Relaxed structures from a DFT study of these cases:
- a 2-atom Ag cluster on Ti(0001)
- a single Ag adatom on Ti(0001)
- a 3-atom Ag cluster on Ti(0001)
- a 4-atom Ag cluster on Ti(0001)
- a 5-atom Ag cluster on Ti(0001)
- a 6-atom Ag cluster on Ti(0001)

They can include metastable forms and reference structures, such as a clean host or a free molecule. Learned potentials proposed many of the starting structures, and made any amorphous part.

A slab (AgTi64, net moment 14.9 μB), relaxed in PBEsol with the first 32 atoms held:
65
Lattice="11.6044 0 0 5.8022 10.0497 0 0 0 25.1666" pbc="T T F"
Ti 0 0 1.982
Ti 2.901 0 1.982
Ti 5.802 0 1.982
Ti 8.703 0 1.982
Ti 1.45 2.512 1.982
Ti 4.352 2.512 1.982
Ti 7.253 2.512 1.982
Ti 10.154 2.512 1.982
Ti 2.901 5.025 1.982
Ti 5.802 5.025 1.982
Ti 8.703 5.025 1.982
Ti 11.604 5.025 1.982
Ti 4.352 7.537 1.982
Ti 7.253 7.537 1.982
Ti 10.154 7.537 1.982
Ti 13.055 7.537 1.982
Ti 2.901 1.675 4.273
Ti 5.802 1.675 4.273
Ti 8.703 1.675 4.273
Ti 11.604 1.675 4.273
Ti 4.352 4.187 4.273
Ti 7.253 4.187 4.273
Ti 10.154 4.187 4.273
Ti 13.055 4.187 4.273
Ti 5.802 6.7 4.273
Ti 8.703 6.7 4.273
Ti 11.604 6.7 4.273
Ti 14.506 6.7 4.273
Ti 7.253 9.212 4.273
Ti 10.154 9.212 4.273
Ti 13.055 9.212 4.273
Ti 15.956 9.212 4.273
Ti 0.022 0.005 6.638
Ti 8.69 0 6.635
Ti 1.507 2.549 6.621
Ti 4.351 2.454 6.647
Ti 10.162 2.528 6.641
Ti 7.193 2.556 6.615
Ti 5.859 5.056 6.645
Ti 14.452 5.053 6.647
Ti 4.356 7.455 6.611
Ti 10.157 7.541 6.635
Ti 5.844 0 6.687
Ti 8.719 4.996 6.682
Ti 11.593 5.003 6.681
Ti 7.228 7.573 6.686
Ti 13.083 7.577 6.687
Ti 8.678 10.047 6.682
Ti 8.658 1.706 8.745
Ti 4.354 4.189 8.719
Ti 15.96 9.151 8.729
Ti 2.89 1.685 8.821
Ti 5.813 1.689 8.823
Ti 11.642 1.7 8.762
Ti 7.246 4.179 8.828
Ti 13.058 4.176 8.825
Ti 5.788 6.696 8.829
Ti 8.717 6.712 8.775
Ti 11.597 6.714 8.778
Ti 14.524 6.697 8.826
Ti 10.158 9.199 8.782
Ti 10.156 4.163 8.869
Ti 7.226 9.234 8.878
Ti 13.098 9.237 8.887
Ag 10.121 0.789 10.814

A slab (AgTi64, net moment 14.9 μB), relaxed in PBEsol with the first 32 atoms held:
65
Lattice="11.6044 0 0 5.8022 10.0497 0 0 0 25.1666" pbc="T T F"
Ti 0 0 1.982
Ti 2.901 0 1.982
Ti 5.802 0 1.982
Ti 8.703 0 1.982
Ti 1.45 2.512 1.982
Ti 4.352 2.512 1.982
Ti 7.253 2.512 1.982
Ti 10.154 2.512 1.982
Ti 2.901 5.025 1.982
Ti 5.802 5.025 1.982
Ti 8.703 5.025 1.982
Ti 11.604 5.025 1.982
Ti 4.352 7.537 1.982
Ti 7.253 7.537 1.982
Ti 10.154 7.537 1.982
Ti 13.055 7.537 1.982
Ti 2.901 1.675 4.273
Ti 5.802 1.675 4.273
Ti 8.703 1.675 4.273
Ti 11.604 1.675 4.273
Ti 4.352 4.187 4.273
Ti 7.253 4.187 4.273
Ti 10.154 4.187 4.273
Ti 13.055 4.187 4.273
Ti 5.802 6.7 4.273
Ti 8.703 6.7 4.273
Ti 11.604 6.7 4.273
Ti 14.506 6.7 4.273
Ti 7.253 9.212 4.273
Ti 10.154 9.212 4.273
Ti 13.055 9.212 4.273
Ti 15.956 9.212 4.273
Ti 2.852 0.038 6.647
Ti 5.849 0.038 6.647
Ti 4.35 2.459 6.622
Ti 10.152 2.509 6.636
Ti 2.899 5 6.64
Ti 5.801 4.999 6.639
Ti 10.152 7.475 6.646
Ti 7.328 7.573 6.613
Ti 12.978 7.573 6.613
Ti 15.955 7.554 6.636
Ti 7.251 2.533 6.68
Ti 13.054 2.534 6.681
Ti 8.659 5.041 6.682
Ti 11.647 5.041 6.682
Ti 14.527 10.012 6.687
Ti 17.382 10.013 6.687
Ti 5.857 6.723 8.731
Ti 14.444 6.721 8.732
Ti 10.151 9.21 8.72
Ti 2.908 1.685 8.819
Ti 5.788 1.686 8.819
Ti 8.718 1.671 8.786
Ti 11.582 1.671 8.787
Ti 4.347 4.149 8.779
Ti 10.15 4.172 8.766
Ti 8.699 6.714 8.836
Ti 11.601 6.715 8.836
Ti 7.259 9.197 8.82
Ti 13.041 9.197 8.821
Ti 7.226 4.197 8.869
Ti 13.074 4.197 8.87
Ti 15.952 9.157 8.893
Ag 4.35 5.963 10.814

A slab (AgTi64, net moment 1.8 μB), relaxed in r2SCAN+rVV10 with the first 32 atoms held:
65
Lattice="11.712 0 0 5.856 10.1429 0 0 0 25.4" pbc="T T F"
Ti 0 0 2
Ti 2.928 0 2
Ti 5.856 0 2
Ti 8.784 0 2
Ti 1.464 2.535 2
Ti 4.392 2.535 2
Ti 7.32 2.535 2
Ti 10.248 2.535 2
Ti 2.928 5.072 2
Ti 5.856 5.072 2
Ti 8.784 5.072 2
Ti 11.712 5.072 2
Ti 4.392 7.607 2
Ti 7.32 7.607 2
Ti 10.248 7.607 2
Ti 13.176 7.607 2
Ti 2.928 1.691 4.313
Ti 5.856 1.691 4.313
Ti 8.784 1.691 4.313
Ti 11.712 1.691 4.313
Ti 4.392 4.226 4.313
Ti 7.32 4.226 4.313
Ti 10.248 4.226 4.313
Ti 13.176 4.226 4.313
Ti 5.856 6.762 4.313
Ti 8.784 6.762 4.313
Ti 11.712 6.762 4.313
Ti 14.64 6.762 4.313
Ti 7.32 9.297 4.313
Ti 10.248 9.297 4.313
Ti 13.176 9.297 4.313
Ti 16.104 9.297 4.313
Ti 1.507 2.532 6.758
Ti 4.413 2.511 6.775
Ti 7.312 2.542 6.755
Ti 10.281 2.516 6.762
Ti 8.81 5.045 6.79
Ti 2.932 5.067 6.768
Ti 5.892 5.065 6.779
Ti 11.733 5.054 6.789
Ti 4.419 7.573 6.765
Ti 7.341 7.598 6.79
Ti 10.268 7.592 6.776
Ti 13.2 7.609 6.794
Ti 5.881 10.128 6.761
Ti 8.808 10.126 6.788
Ti 11.747 10.126 6.791
Ti 14.667 10.122 6.763
Ti 8.773 1.698 8.927
Ti 11.76 1.689 8.944
Ti 2.946 1.682 8.983
Ti 5.878 1.684 8.982
Ti 4.409 4.216 8.954
Ti 7.337 4.206 8.99
Ti 10.269 4.187 9.006
Ti 13.201 4.204 8.982
Ti 5.871 6.748 8.987
Ti 8.804 6.744 8.975
Ti 11.735 6.748 8.978
Ti 14.668 6.745 8.977
Ti 7.323 9.296 9.005
Ti 10.274 9.285 8.975
Ti 13.221 9.3 9.016
Ti 16.129 9.268 8.957
Ag 10.24 0.905 11.077

A slab (AgTi64, net moment 4.2 μB), relaxed in RPBE with the first 32 atoms held:
65
Lattice="11.8676 0 0 5.9338 10.2777 0 0 0 25.7376" pbc="T T F"
Ti 0 0 2.027
Ti 2.967 0 2.027
Ti 5.934 0 2.027
Ti 8.9 0 2.027
Ti 1.483 2.569 2.027
Ti 4.451 2.569 2.027
Ti 7.418 2.569 2.027
Ti 10.384 2.569 2.027
Ti 2.967 5.139 2.027
Ti 5.934 5.139 2.027
Ti 8.9 5.139 2.027
Ti 11.867 5.139 2.027
Ti 4.451 7.708 2.027
Ti 7.418 7.708 2.027
Ti 10.384 7.708 2.027
Ti 13.351 7.708 2.027
Ti 2.967 1.713 4.37
Ti 5.934 1.713 4.37
Ti 8.9 1.713 4.37
Ti 11.867 1.713 4.37
Ti 4.451 4.282 4.37
Ti 7.418 4.282 4.37
Ti 10.384 4.282 4.37
Ti 13.351 4.282 4.37
Ti 5.934 6.852 4.37
Ti 8.9 6.852 4.37
Ti 11.867 6.852 4.37
Ti 14.835 6.852 4.37
Ti 7.418 9.421 4.37
Ti 10.384 9.421 4.37
Ti 13.351 9.421 4.37
Ti 16.318 9.421 4.37
Ti 2.923 0.025 6.837
Ti 5.898 0.018 6.831
Ti 8.864 0.028 6.822
Ti 11.827 0.018 6.817
Ti 4.414 2.583 6.832
Ti 7.379 2.593 6.799
Ti 10.338 2.593 6.819
Ti 13.343 2.604 6.79
Ti 5.907 5.165 6.833
Ti 8.867 5.166 6.835
Ti 11.83 5.151 6.835
Ti 14.791 5.167 6.834
Ti 7.38 7.737 6.838
Ti 10.347 7.729 6.825
Ti 13.32 7.735 6.834
Ti 16.285 7.705 6.797
Ti 2.918 1.743 9.035
Ti 5.913 1.74 9.024
Ti 8.848 1.746 9.027
Ti 11.864 1.755 8.997
Ti 4.416 4.303 9.03
Ti 7.385 4.286 9.028
Ti 13.317 4.286 9.032
Ti 5.886 6.88 9.032
Ti 8.87 6.878 9.032
Ti 11.829 6.874 9.024
Ti 14.813 6.879 9.031
Ti 10.347 9.437 9.026
Ti 16.282 9.414 9.015
Ti 10.349 4.286 9.056
Ti 13.329 9.45 9.051
Ti 7.365 9.453 9.058
Ag 10.406 0.897 11.217

A slab (Ag2Ti64, net moment 14.2 μB), relaxed in PBEsol with the first 32 atoms held:
66
Lattice="11.6044 0 0 5.8022 10.0497 0 0 0 25.1666" pbc="T T F"
Ti 0 0 1.982
Ti 2.901 0 1.982
Ti 5.802 0 1.982
Ti 8.703 0 1.982
Ti 1.45 2.512 1.982
Ti 4.352 2.512 1.982
Ti 7.253 2.512 1.982
Ti 10.154 2.512 1.982
Ti 2.901 5.025 1.982
Ti 5.802 5.025 1.982
Ti 8.703 5.025 1.982
Ti 11.604 5.025 1.982
Ti 4.352 7.537 1.982
Ti 7.253 7.537 1.982
Ti 10.154 7.537 1.982
Ti 13.055 7.537 1.982
Ti 2.901 1.675 4.273
Ti 5.802 1.675 4.273
Ti 8.703 1.675 4.273
Ti 11.604 1.675 4.273
Ti 4.352 4.187 4.273
Ti 7.253 4.187 4.273
Ti 10.154 4.187 4.273
Ti 13.055 4.187 4.273
Ti 5.802 6.7 4.273
Ti 8.703 6.7 4.273
Ti 11.604 6.7 4.273
Ti 14.506 6.7 4.273
Ti 7.253 9.212 4.273
Ti 10.154 9.212 4.273
Ti 13.055 9.212 4.273
Ti 15.956 9.212 4.273
Ti 2.892 0.038 6.643
Ti 4.328 2.466 6.624
Ti 10.184 2.533 6.638
Ti 2.928 5.043 6.645
Ti 5.82 4.959 6.615
Ti 10.187 7.516 6.641
Ti 13.005 7.541 6.626
Ti 7.329 7.584 6.586
Ti 15.903 7.588 6.615
Ti 5.844 0.029 6.65
Ti 1.475 2.499 6.689
Ti 7.254 2.551 6.693
Ti 8.652 5.009 6.682
Ti 11.6 5.061 6.694
Ti 14.539 10.041 6.69
Ti 17.371 10.013 6.683
Ti 5.815 6.712 8.661
Ti 5.79 1.688 8.809
Ti 8.727 1.694 8.787
Ti 11.587 1.672 8.799
Ti 4.346 4.141 8.776
Ti 10.141 4.176 8.803
Ti 13.069 4.197 8.817
Ti 8.725 6.713 8.796
Ti 14.463 6.719 8.78
Ti 7.272 9.218 8.806
Ti 10.155 9.215 8.772
Ti 13.058 9.201 8.803
Ti 2.915 1.671 8.854
Ti 7.213 4.23 8.929
Ti 11.609 6.72 8.86
Ti 15.968 9.163 8.923
Ag 4.525 5.95 10.832
Ag 7.056 7.399 10.887

A slab (Ag2Ti64, net moment 14.2 μB), relaxed in PBEsol with the first 32 atoms held:
66
Lattice="11.6044 0 0 5.8022 10.0497 0 0 0 25.1666" pbc="T T F"
Ti 0 0 1.982
Ti 2.901 0 1.982
Ti 5.802 0 1.982
Ti 8.703 0 1.982
Ti 1.45 2.512 1.982
Ti 4.352 2.512 1.982
Ti 7.253 2.512 1.982
Ti 10.154 2.512 1.982
Ti 2.901 5.025 1.982
Ti 5.802 5.025 1.982
Ti 8.703 5.025 1.982
Ti 11.604 5.025 1.982
Ti 4.352 7.537 1.982
Ti 7.253 7.537 1.982
Ti 10.154 7.537 1.982
Ti 13.055 7.537 1.982
Ti 2.901 1.675 4.273
Ti 5.802 1.675 4.273
Ti 8.703 1.675 4.273
Ti 11.604 1.675 4.273
Ti 4.352 4.187 4.273
Ti 7.253 4.187 4.273
Ti 10.154 4.187 4.273
Ti 13.055 4.187 4.273
Ti 5.802 6.7 4.273
Ti 8.703 6.7 4.273
Ti 11.604 6.7 4.273
Ti 14.506 6.7 4.273
Ti 7.253 9.212 4.273
Ti 10.154 9.212 4.273
Ti 13.055 9.212 4.273
Ti 15.956 9.212 4.273
Ti 7.271 2.448 6.591
Ti 1.445 2.478 6.641
Ti 5.768 5.019 6.622
Ti 8.795 5.08 6.602
Ti 7.288 7.513 6.643
Ti 13.104 7.479 6.647
Ti 10.174 7.569 6.625
Ti 15.897 7.598 6.612
Ti 11.57 9.968 6.597
Ti 2.959 -0.001 6.709
Ti 8.724 0.061 6.678
Ti 10.084 2.527 6.716
Ti 4.322 2.579 6.66
Ti 2.971 5.034 6.701
Ti 11.624 4.968 6.673
Ti 5.819 10.012 6.672
Ti 5.778 1.582 8.697
Ti 7.33 4.2 8.677
Ti 5.756 6.761 8.728
Ti 2.902 1.695 8.825
Ti 11.602 1.679 8.781
Ti 13.129 4.154 8.791
Ti 8.75 6.732 8.81
Ti 11.621 6.691 8.767
Ti 14.557 6.702 8.85
Ti 7.269 9.198 8.831
Ti 13.055 9.192 8.764
Ti 15.951 9.238 8.823
Ti 8.62 1.705 8.916
Ti 4.465 4.178 8.946
Ti 10.151 4.216 8.877
Ti 10.194 9.174 8.876
Ag 7.101 5.767 10.832
Ag 6.606 2.915 10.86

A slab (Ag2Ti64, net moment 3.8 μB), relaxed in r2SCAN+rVV10 with the first 32 atoms held:
66
Lattice="11.712 0 0 5.856 10.1429 0 0 0 25.4" pbc="T T F"
Ti 0 0 2
Ti 2.928 0 2
Ti 5.856 0 2
Ti 8.784 0 2
Ti 1.464 2.535 2
Ti 4.392 2.535 2
Ti 7.32 2.535 2
Ti 10.248 2.535 2
Ti 2.928 5.072 2
Ti 5.856 5.072 2
Ti 8.784 5.072 2
Ti 11.712 5.072 2
Ti 4.392 7.607 2
Ti 7.32 7.607 2
Ti 10.248 7.607 2
Ti 13.176 7.607 2
Ti 2.928 1.691 4.313
Ti 5.856 1.691 4.313
Ti 8.784 1.691 4.313
Ti 11.712 1.691 4.313
Ti 4.392 4.226 4.313
Ti 7.32 4.226 4.313
Ti 10.248 4.226 4.313
Ti 13.176 4.226 4.313
Ti 5.856 6.762 4.313
Ti 8.784 6.762 4.313
Ti 11.712 6.762 4.313
Ti 14.64 6.762 4.313
Ti 7.32 9.297 4.313
Ti 10.248 9.297 4.313
Ti 13.176 9.297 4.313
Ti 16.104 9.297 4.313
Ti 5.842 5.025 6.736
Ti 7.355 7.63 6.706
Ti 16.055 7.618 6.734
Ti 2.923 0.015 6.769
Ti 5.86 0.006 6.793
Ti 8.801 0 6.812
Ti 4.37 2.519 6.764
Ti 10.251 2.538 6.77
Ti 13.167 2.523 6.785
Ti 7.324 2.551 6.81
Ti 2.936 5.075 6.776
Ti 8.74 5.062 6.783
Ti 11.693 5.081 6.788
Ti 10.26 7.603 6.763
Ti 13.15 7.601 6.767
Ti 17.542 10.111 6.786
Ti 5.867 6.77 8.815
Ti 2.931 1.685 8.983
Ti 5.845 1.707 8.983
Ti 8.782 1.694 8.991
Ti 11.697 1.668 8.967
Ti 4.388 4.203 8.975
Ti 10.22 4.225 8.967
Ti 13.176 4.229 8.975
Ti 8.792 6.765 8.959
Ti 11.705 6.776 8.986
Ti 14.616 6.771 8.976
Ti 7.321 9.295 8.973
Ti 10.225 9.286 8.984
Ti 13.182 9.286 8.984
Ti 7.282 4.282 9.069
Ti 16.131 9.236 9.064
Ag 4.629 6.053 11.048
Ag 7.116 7.446 11.07

A slab (Ag2Ti64, net moment 5.6 μB), relaxed in RPBE with the first 32 atoms held:
66
Lattice="11.8676 0 0 5.9338 10.2777 0 0 0 25.7376" pbc="T T F"
Ti 0 0 2.027
Ti 2.967 0 2.027
Ti 5.934 0 2.027
Ti 8.9 0 2.027
Ti 1.483 2.569 2.027
Ti 4.451 2.569 2.027
Ti 7.418 2.569 2.027
Ti 10.384 2.569 2.027
Ti 2.967 5.139 2.027
Ti 5.934 5.139 2.027
Ti 8.9 5.139 2.027
Ti 11.867 5.139 2.027
Ti 4.451 7.708 2.027
Ti 7.418 7.708 2.027
Ti 10.384 7.708 2.027
Ti 13.351 7.708 2.027
Ti 2.967 1.713 4.37
Ti 5.934 1.713 4.37
Ti 8.9 1.713 4.37
Ti 11.867 1.713 4.37
Ti 4.451 4.282 4.37
Ti 7.418 4.282 4.37
Ti 10.384 4.282 4.37
Ti 13.351 4.282 4.37
Ti 5.934 6.852 4.37
Ti 8.9 6.852 4.37
Ti 11.867 6.852 4.37
Ti 14.835 6.852 4.37
Ti 7.418 9.421 4.37
Ti 10.384 9.421 4.37
Ti 13.351 9.421 4.37
Ti 16.318 9.421 4.37
Ti 1.485 2.531 6.836
Ti 4.425 2.554 6.801
Ti 7.416 2.58 6.849
Ti 10.402 2.571 6.819
Ti 2.985 5.146 6.821
Ti 5.933 5.091 6.803
Ti 8.871 5.12 6.831
Ti 11.84 5.15 6.834
Ti 7.447 7.719 6.762
Ti 10.402 7.721 6.823
Ti 13.337 7.684 6.803
Ti 16.279 7.723 6.8
Ti 17.78 10.248 6.832
Ti 8.923 10.275 6.825
Ti 11.858 10.268 6.849
Ti 14.848 10.267 6.846
Ti 5.951 6.861 8.943
Ti 2.98 1.701 9.037
Ti 5.915 1.718 9.025
Ti 8.905 1.711 9.025
Ti 11.851 1.695 9.027
Ti 4.445 4.255 9.03
Ti 10.367 4.268 9.026
Ti 13.352 4.278 9.008
Ti 8.907 6.853 9.012
Ti 11.873 6.859 9.034
Ti 14.818 6.851 9.035
Ti 7.426 9.413 9.018
Ti 13.354 9.395 9.023
Ti 7.398 4.305 9.102
Ti 10.369 9.406 9.078
Ti 16.33 9.385 9.099
Ag 4.628 6.084 11.216
Ag 7.292 7.621 11.232

A slab (Ag3Ti64, net moment 13.2 μB), relaxed in PBEsol with the first 32 atoms held:
67
Lattice="11.6044 0 0 5.8022 10.0497 0 0 0 25.1666" pbc="T T F"
Ti 0 0 1.982
Ti 2.901 0 1.982
Ti 5.802 0 1.982
Ti 8.703 0 1.982
Ti 1.45 2.512 1.982
Ti 4.352 2.512 1.982
Ti 7.253 2.512 1.982
Ti 10.154 2.512 1.982
Ti 2.901 5.025 1.982
Ti 5.802 5.025 1.982
Ti 8.703 5.025 1.982
Ti 11.604 5.025 1.982
Ti 4.352 7.537 1.982
Ti 7.253 7.537 1.982
Ti 10.154 7.537 1.982
Ti 13.055 7.537 1.982
Ti 2.901 1.675 4.273
Ti 5.802 1.675 4.273
Ti 8.703 1.675 4.273
Ti 11.604 1.675 4.273
Ti 4.352 4.187 4.273
Ti 7.253 4.187 4.273
Ti 10.154 4.187 4.273
Ti 13.055 4.187 4.273
Ti 5.802 6.7 4.273
Ti 8.703 6.7 4.273
Ti 11.604 6.7 4.273
Ti 14.506 6.7 4.273
Ti 7.253 9.212 4.273
Ti 10.154 9.212 4.273
Ti 13.055 9.212 4.273
Ti 15.956 9.212 4.273
Ti 5.735 0.091 6.649
Ti 1.475 2.451 6.649
Ti 7.225 2.46 6.594
Ti 10.235 2.578 6.637
Ti 8.741 4.977 6.625
Ti 5.736 5.075 6.595
Ti 13.043 7.392 6.604
Ti 7.217 7.518 6.643
Ti 10.278 7.608 6.633
Ti 15.888 7.577 6.64
Ti 14.559 10.023 6.578
Ti 4.436 2.535 6.728
Ti 2.94 4.975 6.671
Ti 11.533 5.045 6.681
Ti 8.675 9.97 6.674
Ti 17.363 10.018 6.731
Ti 13.013 9.12 8.644
Ti 8.762 1.66 8.699
Ti 7.182 4.223 8.695
Ti 8.774 6.754 8.702
Ti 2.954 1.649 8.781
Ti 11.62 1.688 8.842
Ti 13.02 4.156 8.755
Ti 5.748 6.746 8.792
Ti 14.48 6.673 8.832
Ti 4.395 4.207 8.882
Ti 10.089 4.197 8.937
Ti 11.594 6.687 8.886
Ti 7.254 9.172 8.87
Ti 10.176 9.241 8.857
Ti 15.873 9.195 8.89
Ti 5.944 1.667 8.976
Ag 7.412 5.85 10.817
Ag 8.158 0.215 10.851
Ag 8.092 3.06 10.907

A slab (Ag3Ti64, net moment 13.3 μB), relaxed in PBEsol with the first 32 atoms held:
67
Lattice="11.6044 0 0 5.8022 10.0497 0 0 0 25.1666" pbc="T T F"
Ti 0 0 1.982
Ti 2.901 0 1.982
Ti 5.802 0 1.982
Ti 8.703 0 1.982
Ti 1.45 2.512 1.982
Ti 4.352 2.512 1.982
Ti 7.253 2.512 1.982
Ti 10.154 2.512 1.982
Ti 2.901 5.025 1.982
Ti 5.802 5.025 1.982
Ti 8.703 5.025 1.982
Ti 11.604 5.025 1.982
Ti 4.352 7.537 1.982
Ti 7.253 7.537 1.982
Ti 10.154 7.537 1.982
Ti 13.055 7.537 1.982
Ti 2.901 1.675 4.273
Ti 5.802 1.675 4.273
Ti 8.703 1.675 4.273
Ti 11.604 1.675 4.273
Ti 4.352 4.187 4.273
Ti 7.253 4.187 4.273
Ti 10.154 4.187 4.273
Ti 13.055 4.187 4.273
Ti 5.802 6.7 4.273
Ti 8.703 6.7 4.273
Ti 11.604 6.7 4.273
Ti 14.506 6.7 4.273
Ti 7.253 9.212 4.273
Ti 10.154 9.212 4.273
Ti 13.055 9.212 4.273
Ti 15.956 9.212 4.273
Ti 5.748 0.042 6.641
Ti 8.628 0.035 6.598
Ti 0.048 0.06 6.594
Ti 12.952 2.532 6.639
Ti 4.482 2.602 6.61
Ti 2.907 4.887 6.627
Ti 8.774 5.032 6.648
Ti 7.236 7.437 6.643
Ti 4.418 7.533 6.622
Ti 13.052 7.586 6.646
Ti 8.764 10.014 6.581
Ti 10.189 2.424 6.731
Ti 7.319 2.511 6.678
Ti 5.755 5.094 6.685
Ti 11.665 5.091 6.674
Ti 10.161 7.587 6.72
Ti 2.959 1.758 8.638
Ti 14.496 6.617 8.695
Ti 7.303 9.174 8.705
Ti 15.902 9.268 8.687
Ti 5.814 1.709 8.838
Ti 7.26 4.246 8.755
Ti 10.204 4.157 8.779
Ti 13.048 4.153 8.85
Ti 8.702 6.68 8.838
Ti 12.998 9.235 8.8
Ti 8.712 1.631 8.888
Ti 4.359 4.214 8.881
Ti 11.638 6.719 8.866
Ti 10.142 9.281 8.889
Ti 11.695 1.568 8.977
Ti 5.751 6.771 8.951
Ag 2.503 0.362 10.848
Ag 14.648 8.248 10.812
Ag 5.756 9.152 10.912

A slab (Ag3Ti64, net moment 5 μB), relaxed in r2SCAN+rVV10 with the first 32 atoms held:
67
Lattice="11.712 0 0 5.856 10.1429 0 0 0 25.4" pbc="T T F"
Ti 0 0 2
Ti 2.928 0 2
Ti 5.856 0 2
Ti 8.784 0 2
Ti 1.464 2.535 2
Ti 4.392 2.535 2
Ti 7.32 2.535 2
Ti 10.248 2.535 2
Ti 2.928 5.072 2
Ti 5.856 5.072 2
Ti 8.784 5.072 2
Ti 11.712 5.072 2
Ti 4.392 7.607 2
Ti 7.32 7.607 2
Ti 10.248 7.607 2
Ti 13.176 7.607 2
Ti 2.928 1.691 4.313
Ti 5.856 1.691 4.313
Ti 8.784 1.691 4.313
Ti 11.712 1.691 4.313
Ti 4.392 4.226 4.313
Ti 7.32 4.226 4.313
Ti 10.248 4.226 4.313
Ti 13.176 4.226 4.313
Ti 5.856 6.762 4.313
Ti 8.784 6.762 4.313
Ti 11.712 6.762 4.313
Ti 14.64 6.762 4.313
Ti 7.32 9.297 4.313
Ti 10.248 9.297 4.313
Ti 13.176 9.297 4.313
Ti 16.104 9.297 4.313
Ti 2.977 0.018 6.708
Ti 8.728 0.006 6.728
Ti 11.716 0.052 6.706
Ti 4.403 7.595 6.742
Ti 5.858 0.026 6.761
Ti 10.275 2.511 6.816
Ti 13.13 2.525 6.792
Ti 4.414 2.574 6.767
Ti 7.328 2.572 6.81
Ti 2.908 5.024 6.756
Ti 5.838 5.113 6.816
Ti 8.801 5.075 6.794
Ti 11.718 5.1 6.791
Ti 7.28 7.569 6.76
Ti 10.218 7.626 6.779
Ti 13.154 7.643 6.77
Ti 7.361 9.323 8.839
Ti 16.096 9.336 8.844
Ti 2.94 1.708 8.948
Ti 14.619 6.735 8.909
Ti 5.836 1.689 8.999
Ti 8.791 1.653 9.007
Ti 4.384 4.249 8.989
Ti 10.255 4.202 8.979
Ti 13.166 4.209 8.985
Ti 7.303 4.272 8.995
Ti 8.763 6.809 9.012
Ti 11.7 6.785 8.993
Ti 10.275 9.323 8.966
Ti 13.155 9.317 8.993
Ti 11.748 1.618 9.107
Ti 5.816 6.849 9.102
Ag 14.89 8.424 11.049
Ag 5.892 9.288 11.088
Ag 8.619 10.09 11.082

A slab (Ag3Ti64, net moment 7.4 μB), relaxed in RPBE with the first 32 atoms held:
67
Lattice="11.8676 0 0 5.9338 10.2777 0 0 0 25.7376" pbc="T T F"
Ti 0 0 2.027
Ti 2.967 0 2.027
Ti 5.934 0 2.027
Ti 8.9 0 2.027
Ti 1.483 2.569 2.027
Ti 4.451 2.569 2.027
Ti 7.418 2.569 2.027
Ti 10.384 2.569 2.027
Ti 2.967 5.139 2.027
Ti 5.934 5.139 2.027
Ti 8.9 5.139 2.027
Ti 11.867 5.139 2.027
Ti 4.451 7.708 2.027
Ti 7.418 7.708 2.027
Ti 10.384 7.708 2.027
Ti 13.351 7.708 2.027
Ti 2.967 1.713 4.37
Ti 5.934 1.713 4.37
Ti 8.9 1.713 4.37
Ti 11.867 1.713 4.37
Ti 4.451 4.282 4.37
Ti 7.418 4.282 4.37
Ti 10.384 4.282 4.37
Ti 13.351 4.282 4.37
Ti 5.934 6.852 4.37
Ti 8.9 6.852 4.37
Ti 11.867 6.852 4.37
Ti 14.835 6.852 4.37
Ti 7.418 9.421 4.37
Ti 10.384 9.421 4.37
Ti 13.351 9.421 4.37
Ti 16.318 9.421 4.37
Ti 3.019 0.006 6.764
Ti 5.921 0.025 6.786
Ti 8.883 0.018 6.794
Ti 11.864 0.044 6.779
Ti 4.497 2.606 6.812
Ti 13.314 2.569 6.845
Ti 2.984 5.102 6.812
Ti 5.919 5.154 6.805
Ti 8.928 5.164 6.85
Ti 11.893 5.164 6.841
Ti 4.467 7.715 6.816
Ti 7.422 7.667 6.797
Ti 13.36 7.717 6.83
Ti 7.445 2.572 6.853
Ti 10.405 2.56 6.864
Ti 10.377 7.731 6.858
Ti 7.451 9.435 8.93
Ti 2.998 1.737 8.989
Ti 4.469 4.298 9.042
Ti 7.415 4.315 9.014
Ti 10.405 4.285 9.031
Ti 13.365 4.293 9.042
Ti 14.836 6.825 9.014
Ti 10.4 9.466 9.05
Ti 13.318 9.452 9.001
Ti 16.321 9.456 8.997
Ti 5.932 1.705 9.055
Ti 8.918 1.691 9.07
Ti 11.891 1.673 9.119
Ti 5.943 6.857 9.051
Ti 8.891 6.883 9.091
Ti 11.878 6.868 9.059
Ag 2.751 0.023 11.224
Ag 14.854 8.591 11.213
Ag 6.044 8.771 11.227
